Relaxed structures from a DFT study of interstitial Ni at the Ga core of the 30° Shockley partial in GaAs (F-43m)

They can include metastable forms and reference structures, such as a clean host or a free molecule. Learned potentials proposed many of the starting structures, and made any amorphous part.

The defect in the dipole's cell (As288Ga288Ni, charge +1, net moment 1 μB), relaxed in r2SCAN:
577
Lattice="21.4436 -19.6645 0.9696 20.3312 19.6645 -0.8532 0 0 16.0337" pbc="T T T"
As 12.493 9.403 -0.36
Ga 28.717 10.227 -0.284
As 17.195 6.129 -0.185
Ga 26.449 6.942 -0.196
As 19.487 9.392 -0.166
As 26.422 9.391 -0.206
Ga 14.826 10.214 -0.24
Ga 21.802 10.206 -0.158
As 14.852 12.679 -0.219
Ga 24.113 13.477 -0.151
As 21.909 2.85 -0.066
Ga 17.26 3.679 -0.116
Ga 24.21 3.671 -0.087
As 24.146 6.122 -0.147
Ga 19.514 6.939 -0.15
As 21.804 12.66 -0.125
Ga 17.186 13.484 -0.139
As 17.251 15.941 -0.056
As 24.136 15.931 -0.078
Ga 19.583 16.776 -0.026
As 12.97 -0.457 0.143
Ga 15.216 0.412 0.056
Ga 22.024 0.399 0.053
Ga 12.987 -2.917 0.288
Ga 26.85 -2.868 0.252
As 29.289 -6.945 0.406
As 31.642 -3.601 0.414
Ga 10.727 -6.302 0.47
Ga 31.619 -6.086 0.501
As 10.756 -3.894 0.477
As 8.389 -7.005 0.596
Ga 6.098 -2.9 0.718
Ga 34.001 -2.807 0.846
As 6.14 -0.427 0.857
Ga 3.903 0.443 0.963
As 41.23 -0.425 1.095
Ga 38.946 0.415 1.162
As 4.22 2.885 1.204
As 34.151 -0.363 1.272
Ga 6.582 3.686 1.268
As 6.635 6.143 1.37
Ga 34.489 3.762 1.509
As 34.524 6.2 1.535
Ga 8.98 6.925 1.558
Ga 11.326 10.245 1.619
As 11.426 2.808 1.683
As 32.193 3.003 1.695
As 13.688 6.128 1.722
Ga 29.894 7.014 1.689
As 29.885 9.449 1.701
As 9.581 -0.62 1.763
Ga 13.742 3.672 1.799
As 27.614 6.14 1.8
Ga 16.016 6.942 1.802
As 16 9.398 1.776
As 22.958 9.389 1.843
Ga 18.324 10.21 1.835
Ga 25.266 10.204 1.807
As 25.26 12.654 1.835
As 18.432 2.855 1.913
As 25.373 2.855 1.922
Ga 20.743 3.67 1.926
Ga 27.665 3.686 1.872
As 20.677 6.122 1.864
Ga 22.987 6.936 1.858
As 18.339 12.666 1.867
Ga 20.659 13.485 1.889
As 30.04 -0.411 1.988
Ga 25.502 0.403 2.036
As 20.71 15.941 1.97
Ga 23.026 16.774 1.955
As 16.28 -0.415 2.117
As 23.209 -0.423 2.061
Ga 11.765 0.395 2.076
Ga 18.579 0.408 2.075
As 18.733 -16.787 2.211
Ga 21.045 -15.954 2.175
As 21.039 -3.687 2.194
Ga 16.409 -2.867 2.219
Ga 23.35 -2.874 2.2
As 21.105 -13.5 2.251
Ga 16.497 -12.661 2.314
Ga 23.426 -12.684 2.261
As 16.5 -10.214 2.336
As 23.447 -10.228 2.29
Ga 18.81 -9.403 2.292
Ga 25.772 -9.418 2.335
As 18.787 -6.952 2.275
As 25.763 -6.961 2.31
Ga 21.098 -6.139 2.26
As 14.116 -3.702 2.308
As 28.046 -3.685 2.294
Ga 30.363 -2.831 2.334
Ga 14.155 -6.155 2.353
Ga 28.088 -6.143 2.383
Ga 9.554 -3.008 2.407
Ga 32.166 0.661 2.385
As 30.447 -10.263 2.486
Ga 11.872 -9.432 2.469
As 11.859 -6.991 2.497
As 32.792 -6.942 2.538
Ga 7.23 -6.198 2.615
Ga 35.134 -6.157 2.745
As 7.248 -3.755 2.669
Ga 7.492 0.414 2.745
As 35.193 -3.697 2.821
Ga 37.548 -2.891 2.926
As 2.838 -0.426 2.972
Ga 0.558 0.421 3.03
As 37.793 -0.437 3.138
Ga 35.513 0.371 3.22
As 7.795 2.826 3.26
As 35.62 2.859 3.453
Ga 10.169 3.584 3.61
As 10.161 6.068 3.595
Ga 33.374 7 3.56
As 12.493 9.399 3.649
Ga 31.078 3.856 3.707
As 31.046 6.268 3.686
Ga 12.49 6.925 3.7
Ga 28.728 10.234 3.723
As 14.926 2.853 3.847
As 17.187 6.124 3.825
Ga 26.456 6.952 3.809
As 19.487 9.392 3.842
As 26.427 9.402 3.801
Ga 14.826 10.208 3.768
As 14.85 12.668 3.788
As 21.915 2.852 3.942
As 28.84 2.863 3.855
Ga 17.251 3.67 3.896
Ga 24.214 3.672 3.92
As 24.154 6.125 3.861
Ga 19.508 6.937 3.859
Ga 21.804 10.209 3.851
As 21.814 12.666 3.882
Ga 17.179 13.482 3.873
Ga 24.127 13.487 3.856
As 24.179 15.946 3.928
Ga 28.912 0.385 4.013
As 17.237 15.939 3.96
Ga 19.565 16.772 3.987
As 19.77 -0.418 4.073
As 26.63 -0.424 4.074
Ga 15.057 0.409 4.089
Ga 22.064 0.403 4.06
As 22.185 -16.782 4.171
Ga 17.581 -15.958 4.232
Ga 24.514 -15.952 4.184
As 17.577 -3.689 4.22
As 24.528 -3.694 4.226
Ga 19.878 -2.869 4.19
As 12.732 -0.435 4.199
As 17.639 -13.501 4.298
As 24.583 -13.498 4.269
Ga 19.95 -12.68 4.263
Ga 26.915 -12.687 4.333
As 19.964 -10.224 4.292
Ga 22.281 -9.41 4.291
As 15.326 -6.96 4.341
As 22.263 -6.956 4.273
Ga 17.631 -6.14 4.281
Ga 24.583 -6.147 4.298
Ga 12.939 -2.883 4.3
Ga 26.843 -2.869 4.263
As 13.047 -10.232 4.438
As 26.948 -10.226 4.353
Ga 15.347 -9.406 4.352
As 29.295 -6.939 4.411
As 31.657 -3.59 4.402
Ga 29.282 -9.413 4.462
Ga 10.666 -6.134 4.487
Ga 31.625 -6.076 4.501
As 10.634 -3.656 4.5
As 8.379 -6.985 4.606
Ga 6.168 -2.902 4.721
Ga 34.041 -2.856 4.828
As 6.415 -0.438 4.817
Ga 4.09 0.416 4.937
Ga 32.26 0.65 4.87
As 41.162 -0.427 5.12
As 34.388 -0.439 5.233
Ga 38.881 0.416 5.187
As 4.247 2.873 5.202
Ga 6.596 3.676 5.261
As 6.644 6.136 5.366
Ga 34.512 3.763 5.473
As 34.534 6.202 5.538
As 32.233 2.976 5.644
Ga 8.985 6.925 5.559
Ga 11.324 10.247 5.624
As 11.384 2.784 5.715
As 13.675 6.11 5.735
Ga 29.894 7.017 5.712
As 29.885 9.451 5.716
Ga 13.722 3.647 5.816
Ga 27.666 3.687 5.838
As 27.613 6.142 5.806
Ga 16.007 6.932 5.813
As 15.995 9.39 5.786
Ga 18.322 10.204 5.842
Ga 25.263 10.2 5.816
As 25.254 12.649 5.85
As 18.436 2.857 5.919
As 25.375 2.855 5.93
Ga 20.745 3.672 5.932
As 20.677 6.123 5.871
Ga 22.988 6.936 5.862
As 22.956 9.388 5.851
As 18.341 12.66 5.872
Ga 20.661 13.484 5.893
Ga 23.032 16.78 5.949
As 30.258 -0.353 5.974
Ga 18.592 0.408 6.046
As 20.716 15.941 5.969
As 16.301 -0.421 6.063
As 23.21 -0.421 6.091
Ga 25.505 0.403 6.073
As 18.719 -16.786 6.219
Ga 21.035 -15.953 6.185
As 21.041 -3.685 6.209
Ga 16.41 -2.872 6.212
Ga 23.352 -2.872 6.211
As 21.102 -13.498 6.259
Ga 16.504 -12.659 6.315
Ga 23.422 -12.676 6.271
As 16.503 -10.211 6.347
As 23.449 -10.221 6.298
Ga 18.813 -9.4 6.302
Ga 25.775 -9.409 6.344
As 18.788 -6.949 6.289
As 25.773 -6.95 6.317
Ga 14.16 -6.157 6.346
Ga 21.1 -6.137 6.272
As 14.118 -3.707 6.286
As 28.073 -3.664 6.293
Ga 30.397 -2.792 6.321
Ga 11.625 0.384 6.273
Ga 11.87 -9.43 6.436
As 11.861 -6.993 6.435
Ga 28.101 -6.127 6.386
As 30.447 -10.264 6.491
As 32.786 -6.942 6.545
Ga 7.224 -6.21 6.636
Ga 9.521 -3.006 6.626
As 7.223 -3.771 6.716
Ga 35.133 -6.176 6.755
As 35.189 -3.724 6.832
Ga 37.532 -2.889 6.942
As 2.87 -0.418 6.913
Ga 7.349 0.435 6.947
Ga 0.582 0.421 6.987
As 37.728 -0.427 7.182
As 9.515 -0.614 7.256
Ga 35.447 0.442 7.258
As 7.757 2.853 7.288
As 35.603 2.901 7.463
Ga 33.365 7.023 7.549
Ga 10.147 3.601 7.632
As 10.152 6.08 7.606
Ga 31.077 3.751 7.664
As 31.068 6.198 7.678
Ga 12.486 6.929 7.709
As 12.492 9.402 7.656
Ga 28.718 10.227 7.733
As 17.193 6.131 7.834
Ga 26.45 6.942 7.814
As 26.422 9.391 7.81
Ga 14.827 10.207 7.78
As 14.853 12.668 7.801
As 14.946 2.851 7.854
As 21.91 2.851 7.949
As 28.818 2.89 7.852
Ga 17.258 3.681 7.901
Ga 24.211 3.673 7.924
As 24.147 6.124 7.868
Ga 19.512 6.941 7.867
As 19.485 9.393 7.852
Ga 21.801 10.207 7.859
As 21.802 12.661 7.892
Ga 17.185 13.479 7.878
Ga 24.112 13.478 7.866
As 24.135 15.932 7.94
Ga 29.056 0.451 7.962
As 17.251 15.936 7.959
Ga 19.583 16.774 7.992
As 19.725 -0.416 8.085
As 26.744 -0.406 8.064
Ga 15.213 0.413 8.072
Ga 22.025 0.4 8.068
As 22.192 -16.784 8.17
Ga 17.579 -15.952 8.24
Ga 24.522 -15.955 8.182
As 17.561 -3.683 8.23
As 24.546 -3.682 8.231
Ga 19.866 -2.866 8.198
As 12.968 -0.457 8.16
As 17.64 -13.497 8.305
As 24.585 -13.501 8.268
Ga 19.952 -12.678 8.273
Ga 26.919 -12.699 8.335
As 19.969 -10.223 8.301
Ga 22.286 -9.406 8.3
As 22.273 -6.951 8.281
Ga 17.619 -6.136 8.29
Ga 24.594 -6.138 8.305
Ga 12.986 -2.917 8.305
Ga 26.865 -2.857 8.259
As 13.024 -10.2 8.44
As 26.947 -10.235 8.359
Ga 15.338 -9.404 8.359
As 15.312 -6.954 8.352
As 29.287 -6.947 8.419
As 31.628 -3.608 8.41
Ga 29.279 -9.421 8.469
Ga 10.726 -6.302 8.487
Ga 31.612 -6.088 8.51
As 10.755 -3.894 8.494
As 8.389 -7.005 8.614
Ga 6.098 -2.899 8.737
Ga 33.996 -2.884 8.809
As 6.138 -0.426 8.876
Ga 3.901 0.443 8.982
As 41.224 -0.427 9.113
As 34.178 -0.451 9.151
Ga 38.938 0.409 9.164
As 4.219 2.884 9.22
Ga 6.581 3.685 9.284
As 6.634 6.142 9.387
Ga 34.489 3.808 9.478
As 34.523 6.234 9.533
Ga 8.98 6.924 9.575
Ga 11.325 10.243 9.634
As 11.426 2.808 9.701
As 32.2 3.018 9.687
As 13.687 6.128 9.739
Ga 29.902 7.001 9.692
As 29.888 9.439 9.714
As 9.581 -0.621 9.782
Ga 13.742 3.673 9.816
As 27.616 6.142 9.811
Ga 16.015 6.943 9.823
As 15.998 9.399 9.799
Ga 25.266 10.203 9.823
As 18.431 2.856 9.929
As 25.376 2.856 9.932
Ga 20.742 3.671 9.94
Ga 27.665 3.69 9.865
As 20.676 6.123 9.88
Ga 22.987 6.937 9.872
As 22.958 9.389 9.86
Ga 18.323 10.21 9.853
As 18.337 12.666 9.886
As 25.26 12.654 9.852
Ga 20.658 13.484 9.907
Ga 25.517 0.404 10.029
As 20.709 15.941 9.989
Ga 23.025 16.774 9.973
As 16.277 -0.416 10.132
As 23.219 -0.421 10.07
As 30.141 -0.384 10.051
Ga 11.765 0.395 10.094
Ga 18.575 0.408 10.089
As 18.729 -16.792 10.218
Ga 21.046 -15.955 10.19
As 21.044 -3.685 10.21
Ga 16.408 -2.867 10.235
Ga 23.355 -2.871 10.212
As 21.105 -13.501 10.267
Ga 16.504 -12.657 10.32
Ga 23.427 -12.683 10.278
As 23.449 -10.226 10.307
Ga 18.813 -9.399 10.307
As 25.769 -6.955 10.326
As 18.79 -6.949 10.291
Ga 21.102 -6.137 10.275
As 14.116 -3.703 10.325
As 28.06 -3.674 10.305
As 16.504 -10.211 10.351
Ga 25.774 -9.414 10.351
Ga 14.155 -6.156 10.369
Ga 28.096 -6.136 10.396
Ga 9.554 -3.008 10.425
Ga 30.384 -2.827 10.35
Ga 32.309 0.665 10.358
As 30.445 -10.264 10.502
Ga 11.872 -9.433 10.482
As 11.859 -6.993 10.512
As 32.788 -6.945 10.55
Ga 7.231 -6.199 10.632
As 7.249 -3.755 10.686
Ga 35.131 -6.166 10.763
As 35.179 -3.703 10.828
Ga 7.492 0.414 10.763
Ga 37.541 -2.912 10.941
As 2.831 -0.426 10.991
Ga 0.549 0.421 11.05
Ga 35.52 0.264 11.093
As 37.802 -0.449 11.166
As 7.795 2.827 11.277
As 35.621 2.92 11.43
Ga 10.169 3.584 11.627
As 10.162 6.069 11.612
Ga 33.371 7 11.569
Ga 31.06 3.843 11.701
As 31.046 6.259 11.701
Ga 12.491 6.926 11.717
As 12.492 9.401 11.666
Ga 28.731 10.228 11.737
As 17.188 6.124 11.843
Ga 26.456 6.952 11.821
As 26.428 9.401 11.817
Ga 14.823 10.215 11.791
As 14.843 12.68 11.815
As 14.926 2.853 11.864
As 28.819 2.879 11.87
Ga 17.252 3.67 11.913
Ga 24.213 3.673 11.93
As 24.154 6.126 11.875
Ga 19.509 6.937 11.877
As 19.487 9.392 11.86
Ga 21.804 10.209 11.868
As 21.815 12.666 11.899
Ga 17.177 13.481 11.893
Ga 24.128 13.487 11.873
As 24.18 15.946 11.945
Ga 28.883 0.415 11.985
As 21.914 2.853 11.955
As 17.231 15.939 11.982
Ga 19.561 16.771 12.005
As 19.767 -0.419 12.084
As 26.62 -0.428 12.079
Ga 15.057 0.409 12.106
Ga 22.06 0.403 12.064
Ni 33.787 1.5 12.055
As 22.183 -16.783 12.188
Ga 24.514 -15.952 12.201
As 17.577 -3.69 12.236
As 24.53 -3.694 12.241
Ga 19.878 -2.869 12.204
As 12.732 -0.436 12.216
Ga 17.632 -15.962 12.262
As 17.633 -13.504 12.313
As 24.581 -13.499 12.286
Ga 19.949 -12.681 12.279
Ga 26.914 -12.688 12.35
As 19.962 -10.226 12.309
Ga 22.281 -9.412 12.307
As 22.263 -6.957 12.289
Ga 17.63 -6.141 12.297
Ga 24.584 -6.149 12.314
Ga 12.939 -2.884 12.317
Ga 26.848 -2.876 12.273
As 26.946 -10.227 12.37
Ga 15.348 -9.409 12.368
As 15.326 -6.962 12.358
As 29.29 -6.943 12.429
As 31.64 -3.607 12.422
As 13.045 -10.233 12.454
Ga 29.281 -9.417 12.478
Ga 10.668 -6.138 12.504
Ga 31.623 -6.096 12.52
As 10.635 -3.66 12.517
As 8.381 -6.99 12.621
Ga 6.168 -2.902 12.738
Ga 34.009 -2.877 12.833
As 6.415 -0.438 12.833
Ga 4.09 0.416 12.953
As 41.147 -0.427 13.139
Ga 38.864 0.42 13.232
As 4.248 2.873 13.218
As 34.365 -0.456 13.332
Ga 32.109 0.575 13.31
Ga 6.597 3.676 13.277
As 6.645 6.137 13.383
Ga 34.513 3.776 13.517
As 34.52 6.21 13.56
Ga 8.985 6.926 13.576
Ga 11.327 10.247 13.643
As 11.385 2.784 13.732
As 32.193 3.017 13.694
Ga 29.893 7.012 13.728
As 29.885 9.447 13.732
Ga 13.723 3.648 13.834
As 13.676 6.111 13.752
As 27.609 6.146 13.823
Ga 16.007 6.933 13.83
As 15.996 9.392 13.804
Ga 25.265 10.198 13.832
As 18.437 2.855 13.935
As 25.366 2.856 13.945
Ga 20.746 3.67 13.948
Ga 27.652 3.695 13.864
As 20.679 6.122 13.887
Ga 22.989 6.935 13.878
As 22.957 9.386 13.868
Ga 18.323 10.204 13.86
As 25.255 12.647 13.866
As 18.341 12.662 13.89
Ga 20.661 13.484 13.91
As 30.074 -0.429 14.014
As 20.716 15.941 13.986
Ga 23.032 16.78 13.965
As 16.302 -0.422 14.079
As 23.191 -0.425 14.097
Ga 18.593 0.407 14.061
Ga 25.476 0.405 14.074
Ga 21.044 -15.951 14.205
As 21.038 -3.688 14.224
Ga 16.41 -2.873 14.228
Ga 23.348 -2.875 14.226
As 18.724 -16.789 14.259
As 21.099 -13.498 14.277
Ga 16.5 -12.665 14.337
Ga 23.421 -12.678 14.288
As 23.446 -10.223 14.316
Ga 18.81 -9.404 14.319
As 18.785 -6.952 14.306
As 25.766 -6.957 14.335
Ga 21.097 -6.141 14.288
As 14.118 -3.708 14.302
As 28.055 -3.681 14.317
Ga 11.627 0.384 14.29
As 16.5 -10.216 14.365
Ga 25.772 -9.415 14.362
Ga 14.159 -6.16 14.363
Ga 28.093 -6.143 14.408
Ga 30.39 -2.865 14.367
As 30.448 -10.262 14.509
Ga 11.872 -9.437 14.458
As 11.862 -6.998 14.453
As 32.788 -6.939 14.566
Ga 9.522 -3.007 14.642
Ga 7.225 -6.212 14.651
As 7.224 -3.773 14.732
Ga 35.125 -6.144 14.78
As 35.169 -3.673 14.871
As 2.869 -0.417 14.927
Ga 37.527 -2.883 14.965
Ga 0.581 0.421 15.003
Ga 7.351 0.435 14.963
As 37.712 -0.423 15.224
As 9.516 -0.614 15.272
As 7.758 2.854 15.305
Ga 35.432 0.454 15.378
As 35.602 2.909 15.501
Ga 10.148 3.602 15.649
As 10.153 6.081 15.623
Ga 33.365 7.01 15.59
As 31.057 6.213 15.708
Ga 12.487 6.93 15.726
Ga 31.055 3.775 15.759
As 14.948 2.85 15.87
As 28.799 2.892 15.875
Ga 28.942 0.453 16.014
As 19.724 -0.417 16.102
As 26.666 -0.419 16.074
As 22.195 -16.784 16.19
Ga 24.524 -15.955 16.199
As 17.56 -3.685 16.247
As 24.533 -3.69 16.249
Ga 19.865 -2.868 16.215
Ga 17.581 -15.946 16.275
As 17.636 -13.494 16.328
As 24.585 -13.501 16.285
Ga 19.95 -12.678 16.292
As 19.966 -10.224 16.318
Ga 22.283 -9.41 16.318
As 22.267 -6.956 16.298
Ga 17.618 -6.137 16.308
Ga 24.587 -6.145 16.324
Ga 26.92 -12.698 16.352
As 26.948 -10.234 16.376
Ga 15.336 -9.406 16.378
As 15.311 -6.956 16.369
As 13.024 -10.209 16.465
Ga 29.281 -9.42 16.487
